Relaxed point defects in SrHfGeO5 (C2/c)

Each is one defect in a periodic cell, named by the atoms that it adds and removes. Nearby atoms may have rearranged, and its site needn't be the most stable one. Unless it was free, the lattice is the bulk crystal's, which may come from another functional.

I in place of one O atom (Ge10Hf10IO49Sr10, charge -1), loosely relaxed in r2SCAN:
80
Lattice="6.4934 4.6574 -6.8767 7.4484 4.6574 6.9051 10.4563 -4.6574 0.0213" pbc="T T T"
O 16.303 0.613 -5.171
Sr 9.132 3.119 -4.981
Ge 12.942 1.803 -4.819
O 11.513 2.875 -4.38
O 4.744 2.584 -4.152
O 13.66 0.223 -4.116
O 9.981 5.343 -4.023
Hf 15.543 -0.111 -3.46
Hf 11.878 4.708 -3.48
Hf 8.528 -0.04 -3.391
O 7.056 4.067 -2.901
O 13.799 4.279 -2.881
O 15.725 1.888 -2.85
O 10.424 -0.589 -2.721
Ge 13.994 2.476 -2.707
O 12.313 6.667 -2.699
O 8.824 1.921 -2.609
Sr 14.776 6.285 -1.897
O 11.154 3.932 -1.75
Ge 11.241 -1.752 -1.681
O 7.728 -0.646 -1.675
Ge 7.723 2.963 -1.69
Ge 21.651 2.964 -1.712
O 14.903 -0.685 -1.626
Sr 4.22 1.602 -1.629
O 18.211 4.07 -1.601
Sr 17.907 1.661 -1.515
Sr 10.96 1.502 -1.413
O 13.363 1.657 -1.179
O 10.08 -2.778 -0.8
O 6.608 1.958 -0.753
O 10.047 6.588 -0.84
O 5.083 -0.544 -0.596
O 17.117 6.636 -0.632
O 22.47 3.99 -0.508
O 8.49 4.063 -0.522
O 12.032 -0.754 -0.444
I 15.143 3.828 -0.153
Hf 10.444 4.666 -0.051
Hf 13.956 0.078 -0.034
Hf 6.984 0.004 0.063
Hf 17.811 4.841 0.231
O 1.942 0.656 0.534
O 8.965 0.644 0.557
O 15.906 0.703 0.612
O 12.291 5.286 0.641
O 19.62 5.416 0.727
O 14.341 7.331 0.744
O 7.433 -1.873 0.84
O 14.316 -1.882 0.81
O 10.817 2.747 0.821
O 17.935 2.796 0.952
Sr 9.82 -1.617 1.636
Sr 20.396 3.008 1.584
Ge 13.173 -2.892 1.715
O 13.196 0.733 1.743
O 6.188 0.772 1.701
Sr 6.23 3.142 1.665
O 9.728 5.3 1.707
Ge 13.264 6.302 1.705
Ge 9.701 1.724 1.755
Ge 16.718 1.77 1.796
O 16.904 5.383 1.901
Sr 12.956 3.12 2.1
O 12.074 -1.888 2.701
O 8.575 2.739 2.661
O 14.107 5.221 2.827
O 10.521 0.649 2.904
O 17.539 0.597 2.853
O 15.627 2.663 2.873
Hf 8.97 4.7 3.421
Hf 12.455 0.002 3.487
O 10.919 4.011 4.023
O 14.358 -0.529 4.095
O 12.802 1.935 4.329
O 19.815 1.935 4.254
O 8.257 3.986 5.144
Ge 11.693 2.981 5.253
Sr 15.096 1.598 5.392
Hf 7.476 4.613 6.861

I in place of one O atom (Ge10Hf10IO49Sr10, atomic moments summing to 0.7 μB), loosely relaxed in r2SCAN:
80
Lattice="6.4934 4.6574 -6.8767 7.4484 4.6574 6.9051 10.4563 -4.6574 0.0213" pbc="T T T"
O 16.205 0.637 -5.182
Sr 9.184 3.086 -5.059
Ge 12.859 1.757 -5.031
O 11.608 2.755 -4.266
O 4.701 2.656 -4.155
O 13.59 0.479 -4.026
O 10.012 5.272 -4.016
Hf 11.933 4.702 -3.472
Hf 15.543 -0.062 -3.429
Hf 8.521 -0.031 -3.403
O 13.925 4.278 -3.068
O 7.008 4.079 -2.889
O 15.802 1.907 -2.778
O 10.419 -0.594 -2.74
O 8.833 1.94 -2.659
O 12.328 6.636 -2.686
Ge 14.147 2.574 -2.403
Sr 14.812 6.315 -1.951
Ge 11.232 -1.745 -1.676
O 7.723 -0.657 -1.693
O 14.81 -0.675 -1.653
Ge 21.667 2.949 -1.695
Ge 7.734 2.963 -1.72
O 11.27 3.966 -1.719
Sr 4.218 1.6 -1.638
O 18.12 4.036 -1.646
Sr 10.999 1.526 -1.475
Sr 18.016 1.627 -1.547
O 13.351 1.664 -1.009
O 10.085 -2.776 -0.794
O 6.614 1.963 -0.78
O 10.063 6.599 -0.803
O 5.075 -0.566 -0.577
O 8.536 4.051 -0.573
O 17.118 6.626 -0.635
O 22.492 4.002 -0.532
O 12.007 -0.752 -0.429
I 15.057 3.889 -0.159
Hf 6.988 0.031 0.03
Hf 13.934 0.026 0.018
Hf 10.467 4.675 -0.031
Hf 13.964 9.274 0.004
Hf 17.769 4.788 0.166
O 1.927 0.626 0.579
O 8.944 0.646 0.551
O 15.889 0.683 0.61
O 19.618 5.327 0.604
O 12.283 5.295 0.697
O 7.427 -1.875 0.843
O 14.317 -1.926 0.824
O 10.815 2.748 0.806
O 14.339 7.352 0.787
O 17.9 2.778 0.91
Sr 9.819 -1.595 1.655
O 6.143 0.754 1.666
Ge 2.733 1.72 1.725
Ge 9.701 1.728 1.735
Sr 20.333 3.033 1.716
Sr 6.226 3.132 1.671
O 9.701 5.323 1.705
Ge 13.24 6.34 1.739
O 13.202 0.72 1.777
Ge 16.705 1.752 1.782
O 16.887 5.34 1.852
Sr 12.928 3.115 2.125
O 8.574 2.752 2.642
O 12.09 -1.928 2.722
O 15.609 2.684 2.823
O 17.517 0.604 2.871
O 10.527 0.663 2.889
O 14.084 5.254 2.856
Hf 8.96 4.705 3.422
Hf 12.451 -0.018 3.485
O 10.919 4.002 4.018
O 14.346 -0.572 4.102
O 19.809 1.955 4.238
O 12.806 1.909 4.346
Ge 11.698 2.971 5.247
O 8.26 4 5.153
Sr 15.156 1.583 5.289

I in place of one O atom (Ge10Hf10IO49Sr10, charge +1), relaxed in HSE06:
80
Lattice="6.4934 4.6574 -6.8767 7.4484 4.6574 6.9051 10.4563 -4.6574 0.0213" pbc="T T T"
O 16.173 0.623 -5.189
Ge 12.835 1.821 -5.074
Sr 9.155 3.068 -5.092
O 11.554 2.764 -4.325
O 4.675 2.699 -4.15
O 10.025 5.262 -4.052
O 13.644 0.83 -3.861
Hf 11.899 4.657 -3.488
Hf 8.518 -0.021 -3.407
Hf 15.56 -0.048 -3.414
O 13.871 3.901 -3.153
O 6.996 4.09 -2.86
O 10.427 -0.59 -2.761
O 8.828 1.948 -2.669
O 15.891 1.908 -2.698
O 12.341 6.586 -2.686
Ge 14.376 2.581 -2.136
Sr 14.84 6.284 -2.081
Ge 11.219 -1.738 -1.68
O 7.738 -0.658 -1.703
O 14.776 -0.666 -1.661
Sr 4.221 1.609 -1.654
Ge 21.687 2.934 -1.715
Ge 7.744 2.968 -1.715
O 11.313 3.974 -1.7
O 18.085 4.041 -1.66
Sr 18.135 1.628 -1.576
Sr 10.99 1.539 -1.48
O 13.349 1.635 -1.094
O 10.092 -2.78 -0.802
O 6.62 1.979 -0.774
O 10.104 6.598 -0.795
O 5.083 -0.541 -0.594
O 22.515 4.022 -0.605
O 8.576 4.052 -0.601
O 17.142 6.617 -0.629
O 11.999 -0.739 -0.452
I 15.01 3.963 -0.088
Hf 6.995 0.047 0.008
Hf 13.91 -0.005 0.038
Hf 10.488 4.687 -0.014
Hf 17.785 4.775 0.159
O 8.966 0.642 0.524
O 1.907 0.623 0.588
O 15.834 0.686 0.633
O 19.629 5.26 0.688
O 7.402 -1.872 0.778
O 14.3 -1.929 0.824
O 10.828 2.75 0.805
O 12.28 5.286 0.755
O 14.309 7.37 0.815
O 17.865 2.772 0.883
Sr 9.789 -1.611 1.637
O 6.263 0.731 1.728
Ge 2.714 1.714 1.717
Ge 9.708 1.724 1.704
Sr 6.211 3.115 1.683
O 9.695 5.35 1.712
O 13.144 0.739 1.759
Ge 16.689 1.747 1.771
O 16.836 5.319 1.808
Ge 13.22 6.364 1.764
Sr 20.271 3.054 1.85
Sr 12.894 3.134 2.178
O 8.583 2.761 2.601
O 12.083 -1.929 2.71
O 15.606 2.702 2.797
O 17.512 0.607 2.853
O 10.483 0.666 2.897
O 14.075 5.28 2.868
Hf 8.954 4.698 3.419
Hf 12.439 -0.017 3.479
O 10.922 3.993 4.022
O 14.324 -0.614 4.086
O 19.792 1.952 4.241
O 12.799 1.9 4.363
O 8.274 3.949 5.146
Sr 15.183 1.585 5.234
Ge 11.701 2.978 5.257
Hf 7.462 4.604 6.863

I in place of one O atom (Ge10Hf10IO49Sr10, atomic moments summing to 0.7 μB), loosely relaxed in HSE06:
80
Lattice="6.4934 4.6574 -6.8767 7.4484 4.6574 6.9051 10.4563 -4.6574 0.0213" pbc="T T T"
O 16.211 0.632 -5.177
Sr 9.186 3.081 -5.059
Ge 12.855 1.756 -5.039
O 11.617 2.759 -4.273
O 4.709 2.653 -4.159
O 13.592 0.48 -4.049
O 10.018 5.27 -4.032
Hf 11.935 4.702 -3.473
Hf 15.534 -0.066 -3.43
Hf 8.523 -0.03 -3.406
O 13.917 4.267 -3.035
O 6.994 4.079 -2.868
O 15.785 1.902 -2.77
O 10.412 -0.589 -2.726
O 8.829 1.942 -2.656
O 12.315 6.635 -2.688
Ge 14.142 2.567 -2.393
Sr 14.802 6.316 -1.952
Ge 11.231 -1.742 -1.677
O 7.73 -0.656 -1.692
Ge 7.736 2.965 -1.717
Ge 21.666 2.953 -1.696
O 11.27 3.965 -1.72
O 14.806 -0.676 -1.65
Sr 4.222 1.608 -1.637
O 18.116 4.035 -1.648
Sr 11.009 1.531 -1.479
Sr 18.014 1.634 -1.546
O 13.356 1.671 -1.001
O 10.094 -2.776 -0.792
O 6.625 1.963 -0.776
O 10.076 6.598 -0.8
O 5.088 -0.561 -0.6
O 8.546 4.057 -0.59
O 17.129 6.628 -0.643
O 22.498 4.007 -0.548
O 12.015 -0.745 -0.45
I 15.057 3.867 -0.144
Hf 6.991 0.031 0.031
Hf 13.932 0.029 0.021
Hf 10.47 4.673 -0.033
Hf 13.965 9.275 0.005
Hf 17.753 4.787 0.16
O 1.921 0.625 0.595
O 8.939 0.637 0.574
O 15.884 0.68 0.624
O 19.601 5.329 0.609
O 12.279 5.291 0.711
O 7.422 -1.876 0.845
O 14.309 -1.923 0.828
O 10.806 2.743 0.804
O 14.332 7.357 0.793
O 17.891 2.779 0.902
Sr 9.812 -1.608 1.662
O 6.149 0.756 1.668
Ge 2.732 1.72 1.726
Ge 9.701 1.725 1.738
Sr 20.333 3.03 1.712
Sr 6.223 3.126 1.673
O 9.699 5.322 1.703
Ge 13.243 6.336 1.738
O 13.199 0.72 1.779
Ge 16.705 1.754 1.776
O 16.89 5.344 1.852
Sr 12.935 3.109 2.11
O 8.582 2.749 2.647
O 12.094 -1.924 2.718
O 15.624 2.689 2.82
O 14.091 5.248 2.842
O 17.525 0.606 2.851
O 10.533 0.663 2.878
Hf 8.962 4.705 3.422
Hf 12.451 -0.015 3.485
O 10.919 4.006 4.026
O 14.338 -0.567 4.118
O 19.801 1.953 4.24
O 12.803 1.916 4.338
Ge 11.702 2.976 5.242
O 8.259 3.998 5.153
Sr 15.163 1.592 5.282

I in place of one O atom (Ge10Hf10IO49Sr10, charge -1), relaxed in HSE06:
80
Lattice="6.4934 4.6574 -6.8767 7.4484 4.6574 6.9051 10.4563 -4.6574 0.0213" pbc="T T T"
O 16.305 0.609 -5.17
Sr 9.14 3.113 -4.982
Ge 12.937 1.806 -4.825
O 11.517 2.877 -4.375
O 4.755 2.582 -4.154
O 13.669 0.23 -4.137
O 9.987 5.343 -4.038
Hf 15.54 -0.116 -3.463
Hf 11.878 4.708 -3.478
Hf 8.53 -0.041 -3.393
O 7.046 4.068 -2.882
O 13.793 4.26 -2.867
O 15.713 1.885 -2.848
O 10.417 -0.586 -2.705
Ge 13.991 2.466 -2.704
O 12.302 6.664 -2.697
O 8.819 1.922 -2.605
Sr 14.764 6.279 -1.901
Ge 11.241 -1.749 -1.68
O 7.735 -0.644 -1.673
Ge 7.725 2.966 -1.688
Ge 21.652 2.968 -1.712
O 11.155 3.935 -1.747
O 14.898 -0.683 -1.623
Sr 4.225 1.61 -1.628
O 18.208 4.072 -1.603
Sr 17.903 1.671 -1.511
Sr 10.964 1.509 -1.415
O 13.361 1.659 -1.185
O 10.092 -2.778 -0.795
O 6.618 1.961 -0.75
O 10.062 6.592 -0.831
O 5.096 -0.539 -0.617
O 17.13 6.636 -0.639
O 12.04 -0.745 -0.464
O 22.478 3.999 -0.528
O 8.499 4.068 -0.538
I 15.13 3.801 -0.157
Hf 13.953 0.083 -0.034
Hf 10.447 4.666 -0.049
Hf 6.986 0.005 0.063
Hf 17.798 4.84 0.228
O 8.959 0.635 0.578
O 1.937 0.655 0.552
O 15.901 0.705 0.623
O 12.285 5.28 0.661
O 19.601 5.417 0.737
O 7.427 -1.873 0.84
O 14.306 -1.876 0.812
O 10.808 2.742 0.82
O 14.334 7.334 0.752
O 17.928 2.795 0.945
Sr 9.816 -1.629 1.643
Sr 20.393 3.008 1.593
Ge 13.173 -2.891 1.716
O 13.192 0.738 1.742
O 6.19 0.773 1.702
Sr 6.226 3.137 1.664
O 9.722 5.301 1.707
Ge 13.267 6.296 1.706
Ge 9.701 1.72 1.756
Ge 16.721 1.77 1.791
O 16.906 5.385 1.903
Sr 12.963 3.117 2.089
O 12.078 -1.884 2.697
O 8.583 2.734 2.666
O 17.545 0.596 2.836
O 14.114 5.216 2.816
O 10.527 0.649 2.893
O 15.643 2.669 2.865
Hf 8.97 4.698 3.422
Hf 12.455 0.004 3.486
O 10.92 4.014 4.03
O 14.352 -0.526 4.108
O 12.799 1.939 4.325
O 19.806 1.931 4.259
O 8.258 3.979 5.145
Ge 11.697 2.986 5.249
Sr 15.103 1.609 5.388
Hf 7.479 4.611 6.862

S in place of one Ge atom (Ge9Hf10O50SSr10, charge +2), loosely relaxed in r2SCAN:
80
Lattice="6.4934 4.6574 -6.8767 7.4484 4.6574 6.9051 10.4563 -4.6574 0.0213" pbc="T T T"
O 16.172 0.671 -5.156
Ge 12.718 1.702 -5.179
Sr 9.206 3.066 -5.111
O 4.601 2.699 -4.188
O 11.61 2.737 -4.241
O 13.492 0.62 -4.001
O 10.072 5.273 -4.02
Hf 8.489 -0.004 -3.425
Hf 15.434 -0.002 -3.42
Hf 11.977 4.654 -3.411
O 10.443 -0.66 -2.927
O 6.894 4.041 -2.838
O 13.899 4.067 -2.796
O 8.867 1.949 -2.671
O 15.795 1.944 -2.659
O 12.33 6.603 -2.645
Sr 11.341 1.536 -1.935
O 18.008 4.048 -1.801
Ge 11.193 -1.706 -1.706
O 14.657 -0.66 -1.705
Sr 4.258 1.603 -1.75
Sr 18.133 1.598 -1.71
Ge 14.694 2.941 -1.676
Ge 7.745 2.951 -1.724
Ge 21.704 2.96 -1.662
O 11.266 3.937 -1.655
O 7.933 -0.598 -1.577
Sr 14.583 6.18 -1.471
O 10.105 -2.735 -0.754
O 10.083 6.611 -0.774
O 6.643 1.935 -0.75
O 13.561 1.93 -0.748
O 17.037 6.605 -0.72
O 5.065 -0.618 -0.632
O 11.983 -0.593 -0.583
O 8.556 4.062 -0.599
O 15.477 3.999 -0.477
O 22.476 4.06 -0.526
Hf 6.858 -0.018 -0.011
Hf 13.914 -0.007 0.02
Hf 10.428 4.738 -0.031
Hf 17.421 4.65 0.037
Hf 13.962 9.301 0.03
O 1.922 0.591 0.603
O 12.374 5.255 0.618
O 19.362 5.259 0.582
O 15.811 0.617 0.657
O 7.349 -1.923 0.775
O 14.31 -1.945 0.797
O 8.993 0.849 0.792
O 17.789 2.704 0.784
O 14.283 7.362 0.836
O 10.663 2.593 0.985
Sr 9.721 -1.608 1.743
O 13.08 0.671 1.72
Ge 2.741 1.698 1.724
S 9.711 1.73 1.743
Sr 6.213 3.076 1.688
Sr 13.256 3.068 1.695
O 9.722 5.284 1.745
O 6.312 0.668 1.768
Ge 16.678 1.704 1.76
Sr 20.12 3.078 1.811
O 16.683 5.318 1.761
Ge 13.171 6.343 1.789
O 8.75 2.591 2.495
O 12.092 -1.929 2.699
O 10.425 0.865 2.713
O 15.568 2.696 2.748
O 17.522 0.576 2.849
O 13.997 5.238 2.917
Hf 12.562 -0.017 3.495
Hf 8.969 4.718 3.507
O 14.376 -0.59 4.092
O 10.847 4.043 4.07
O 12.796 1.935 4.242
O 19.778 1.915 4.281
O 8.153 3.916 5.14
Ge 11.648 2.921 5.174
Sr 15.186 1.622 5.262

S in place of one Ge atom (Ge9Hf10O50SSr10), loosely relaxed in r2SCAN:
80
Lattice="6.4934 4.6574 -6.8767 7.4484 4.6574 6.9051 10.4563 -4.6574 0.0213" pbc="T T T"
O 16.218 0.645 -5.151
Ge 12.719 1.686 -5.146
Sr 9.207 3.093 -5.083
O 4.639 2.7 -4.182
O 11.616 2.731 -4.237
O 10.014 5.294 -4.1
O 13.543 0.58 -4.033
Hf 11.935 4.71 -3.451
Hf 8.492 0.004 -3.417
Hf 15.459 -0.006 -3.418
O 10.447 -0.606 -2.912
O 6.927 4.045 -2.842
O 8.847 1.95 -2.663
O 15.831 1.968 -2.703
O 13.774 4.05 -2.729
O 12.307 6.639 -2.675
O 10.872 4.117 -1.936
Ge 11.21 -1.691 -1.745
O 14.713 -0.657 -1.686
Sr 4.257 1.597 -1.712
Sr 18.238 1.56 -1.709
Sr 11.278 1.686 -1.747
Ge 7.75 2.959 -1.696
Ge 14.73 2.953 -1.715
Ge 21.662 2.98 -1.681
O 18.153 3.972 -1.692
O 7.938 -0.606 -1.579
Sr 14.577 6.197 -1.522
O 10.1 -2.716 -0.796
O 6.643 1.901 -0.776
O 13.65 1.913 -0.779
O 17.056 6.602 -0.706
O 10.073 6.689 -0.745
O 5.123 -0.643 -0.642
O 12.015 -0.618 -0.597
O 22.494 4.099 -0.581
O 8.442 4.044 -0.479
O 15.524 4.03 -0.547
Hf 6.927 -0.019 0.038
Hf 13.916 0.014 0.026
Hf 10.498 4.59 -0.024
Hf 17.438 4.648 0.052
O 11.178 2.869 0.355
O 1.934 0.654 0.508
O 12.434 5.382 0.516
O 19.375 5.255 0.599
O 15.793 0.625 0.709
O 7.354 -1.939 0.802
O 14.335 -1.912 0.773
O 17.784 2.708 0.836
O 14.338 7.413 0.844
O 8.858 0.701 1.074
Sr 6.315 3.095 1.6
Sr 13.165 3.077 1.641
Sr 9.756 -1.646 1.686
O 12.992 0.648 1.707
O 6.121 0.722 1.67
Ge 2.737 1.738 1.663
Sr 20.198 3.017 1.701
O 9.708 5.232 1.739
Ge 16.678 1.703 1.801
O 16.688 5.332 1.767
Ge 13.212 6.374 1.754
S 9.682 1.559 2.089
O 12.079 -1.929 2.671
O 8.606 2.43 2.846
O 15.571 2.697 2.782
O 17.517 0.564 2.88
O 14.01 5.242 2.876
O 10.164 0.488 3.131
Hf 12.486 -0.03 3.502
Hf 8.979 4.672 3.486
O 14.35 -0.556 4.059
O 10.868 4.062 4.092
O 12.756 1.924 4.216
O 19.779 1.911 4.244
Sr 15.155 1.622 5.237
Ge 11.66 2.927 5.189
O 8.192 3.929 5.164
Hf 7.469 4.664 6.872

S in place of one Ge atom (Ge9Hf10O50SSr10, charge +1, atomic moments summing to 0.9 μB), loosely relaxed in r2SCAN:
80
Lattice="6.4934 4.6574 -6.8767 7.4484 4.6574 6.9051 10.4563 -4.6574 0.0213" pbc="T T T"
O 16.197 0.655 -5.154
Ge 12.712 1.694 -5.158
Sr 9.209 3.081 -5.1
O 4.62 2.697 -4.183
O 11.611 2.731 -4.23
O 13.526 0.592 -4.034
O 10.051 5.277 -4.048
Hf 8.492 0.001 -3.42
Hf 15.442 -0.002 -3.42
Hf 11.971 4.679 -3.442
O 10.445 -0.613 -2.905
O 6.907 4.048 -2.847
O 13.866 4.066 -2.792
O 8.852 1.957 -2.669
O 15.813 1.953 -2.677
O 12.327 6.626 -2.673
Sr 11.251 1.617 -1.753
O 11.137 4.037 -1.775
Ge 11.199 -1.693 -1.723
O 14.682 -0.657 -1.694
Sr 4.25 1.604 -1.736
Sr 18.182 1.585 -1.702
Ge 14.709 2.948 -1.701
Ge 7.738 2.96 -1.716
Ge 21.68 2.952 -1.671
O 18.078 4.01 -1.746
O 7.939 -0.604 -1.577
Sr 14.581 6.192 -1.507
O 10.104 -2.728 -0.774
O 6.637 1.92 -0.769
O 13.59 1.93 -0.771
O 10.079 6.635 -0.757
O 17.042 6.604 -0.72
O 5.081 -0.626 -0.642
O 11.995 -0.61 -0.574
O 8.495 4.066 -0.554
O 22.488 4.065 -0.554
O 15.491 4.015 -0.511
Hf 6.878 -0.024 -0.001
Hf 13.911 0.006 0.023
Hf 10.455 4.634 0.001
Hf 17.424 4.648 0.042
O 1.93 0.614 0.567
O 10.951 2.748 0.57
O 12.401 5.309 0.576
O 19.358 5.263 0.591
O 15.799 0.628 0.677
O 7.34 -1.93 0.785
O 14.319 -1.929 0.791
O 17.785 2.709 0.812
O 14.311 7.381 0.839
O 8.944 0.772 0.94
Sr 6.255 3.088 1.645
Sr 9.736 -1.633 1.713
O 6.24 0.702 1.714
O 13.038 0.664 1.715
Ge 2.743 1.712 1.703
Sr 13.21 3.073 1.666
Sr 20.174 3.052 1.727
O 9.698 5.274 1.744
Ge 16.676 1.705 1.78
O 16.677 5.327 1.761
Ge 13.191 6.356 1.774
S 9.706 1.642 1.924
O 12.087 -1.933 2.688
O 8.681 2.512 2.683
O 15.571 2.7 2.765
O 17.512 0.569 2.866
O 10.304 0.655 2.946
O 14.003 5.239 2.902
Hf 12.529 -0.026 3.499
Hf 8.969 4.704 3.5
O 14.364 -0.579 4.082
O 10.859 4.053 4.066
O 12.782 1.931 4.233
O 19.775 1.92 4.264
Sr 15.178 1.613 5.246
Ge 11.648 2.923 5.172
O 8.179 3.924 5.154
Hf 7.468 4.649 6.891

S in place of one Ge atom (Ge9Hf10O50SSr10, charge +2), loosely relaxed in HSE06:
80
Lattice="6.4934 4.6574 -6.8767 7.4484 4.6574 6.9051 10.4563 -4.6574 0.0213" pbc="T T T"
O 16.175 0.668 -5.156
Ge 12.719 1.702 -5.174
Sr 9.205 3.067 -5.111
O 4.609 2.7 -4.187
O 11.615 2.737 -4.24
O 13.493 0.615 -4.012
O 10.076 5.27 -4.034
Hf 8.488 -0.009 -3.419
Hf 15.433 0 -3.421
Hf 11.975 4.657 -3.41
O 10.437 -0.654 -2.911
O 6.885 4.043 -2.822
O 13.888 4.068 -2.777
O 8.857 1.948 -2.677
O 15.788 1.942 -2.655
O 12.324 6.599 -2.64
Sr 11.337 1.54 -1.933
Sr 4.256 1.614 -1.752
O 18.02 4.047 -1.8
Ge 11.191 -1.701 -1.705
O 14.656 -0.66 -1.705
Sr 18.13 1.609 -1.71
Ge 7.744 2.95 -1.727
Ge 14.697 2.944 -1.676
Ge 21.704 2.958 -1.661
O 11.261 3.935 -1.655
O 7.917 -0.601 -1.578
Sr 14.585 6.19 -1.476
O 10.113 -2.733 -0.754
O 6.647 1.935 -0.755
O 13.568 1.931 -0.751
O 10.091 6.607 -0.777
O 5.071 -0.617 -0.65
O 17.046 6.602 -0.717
O 11.992 -0.588 -0.599
O 8.562 4.064 -0.619
O 15.482 4.007 -0.495
O 22.483 4.058 -0.54
Hf 6.856 -0.013 -0.011
Hf 13.916 -0.006 0.023
Hf 17.421 4.646 0.031
Hf 10.426 4.739 -0.031
Hf 13.959 9.303 0.027
O 1.913 0.593 0.619
O 12.368 5.245 0.635
O 19.354 5.26 0.601
O 15.806 0.612 0.672
O 7.335 -1.921 0.774
O 14.299 -1.944 0.797
O 8.997 0.854 0.808
O 17.782 2.705 0.787
O 14.275 7.361 0.836
O 10.655 2.587 0.989
Sr 9.713 -1.623 1.744
O 13.083 0.671 1.723
Ge 2.741 1.699 1.725
S 9.711 1.732 1.746
Sr 6.206 3.065 1.685
Sr 13.267 3.055 1.701
O 9.724 5.285 1.746
O 6.308 0.666 1.766
Ge 16.678 1.7 1.759
Sr 20.123 3.071 1.808
O 16.684 5.317 1.761
Ge 13.167 6.342 1.785
O 8.758 2.588 2.493
O 12.098 -1.924 2.695
O 10.427 0.869 2.699
O 15.58 2.698 2.745
O 17.534 0.571 2.827
O 14.006 5.237 2.895
Hf 12.572 -0.017 3.5
Hf 8.971 4.718 3.51
O 14.376 -0.587 4.108
O 10.845 4.048 4.083
O 12.792 1.934 4.252
O 19.768 1.917 4.282
O 8.157 3.92 5.141
Ge 11.642 2.92 5.173
Sr 15.201 1.625 5.26

S in place of one Ge atom (Ge9Hf10O50SSr10, charge +1, atomic moments summing to 0.9 μB), loosely relaxed in HSE06:
80
Lattice="6.4934 4.6574 -6.8767 7.4484 4.6574 6.9051 10.4563 -4.6574 0.0213" pbc="T T T"
O 16.196 0.654 -5.154
Ge 12.711 1.694 -5.156
Sr 9.207 3.07 -5.101
O 4.627 2.698 -4.183
O 11.616 2.732 -4.23
O 10.055 5.273 -4.066
O 13.527 0.589 -4.047
Hf 8.492 0.002 -3.422
Hf 15.439 -0.002 -3.42
Hf 11.97 4.679 -3.443
O 10.435 -0.61 -2.884
O 6.896 4.048 -2.83
O 13.857 4.068 -2.775
O 15.805 1.95 -2.673
O 8.843 1.956 -2.669
O 12.319 6.622 -2.671
O 11.141 4.038 -1.775
Ge 11.198 -1.692 -1.719
O 14.681 -0.658 -1.692
Sr 4.249 1.615 -1.738
Sr 11.25 1.628 -1.744
Sr 18.179 1.59 -1.701
Ge 21.681 2.95 -1.669
Ge 7.738 2.962 -1.716
Ge 14.709 2.95 -1.701
O 18.087 4.01 -1.742
O 7.927 -0.606 -1.582
Sr 14.583 6.198 -1.51
O 10.11 -2.728 -0.772
O 6.644 1.921 -0.771
O 13.601 1.928 -0.772
O 10.086 6.632 -0.758
O 5.086 -0.622 -0.66
O 17.051 6.601 -0.722
O 12.004 -0.608 -0.589
O 8.505 4.071 -0.573
O 22.493 4.064 -0.568
O 15.499 4.021 -0.531
Hf 6.874 -0.023 -0.005
Hf 13.913 0.006 0.025
Hf 10.458 4.633 0.001
Hf 17.423 4.649 0.042
O 1.921 0.613 0.583
O 10.956 2.75 0.57
O 12.396 5.308 0.591
O 19.352 5.262 0.607
O 15.794 0.623 0.696
O 7.328 -1.928 0.784
O 14.309 -1.928 0.794
O 17.777 2.71 0.814
O 14.303 7.383 0.838
O 8.949 0.773 0.947
Sr 6.246 3.08 1.646
Sr 9.728 -1.643 1.719
O 6.239 0.702 1.711
O 13.041 0.663 1.719
Ge 2.74 1.711 1.704
Sr 20.174 3.047 1.726
Sr 13.209 3.068 1.664
O 9.701 5.271 1.746
Ge 16.676 1.704 1.78
O 16.677 5.326 1.762
Ge 13.191 6.357 1.774
S 9.707 1.637 1.917
O 12.093 -1.93 2.688
O 8.697 2.503 2.674
O 17.523 0.566 2.846
O 15.579 2.701 2.763
O 10.303 0.66 2.929
O 14.009 5.238 2.886
Hf 12.532 -0.025 3.502
Hf 8.97 4.704 3.503
O 14.36 -0.578 4.099
O 10.855 4.056 4.081
O 12.777 1.929 4.237
O 19.765 1.92 4.266
Sr 15.187 1.618 5.245
Ge 11.647 2.922 5.171
O 8.18 3.926 5.155
Hf 7.465 4.649 6.891
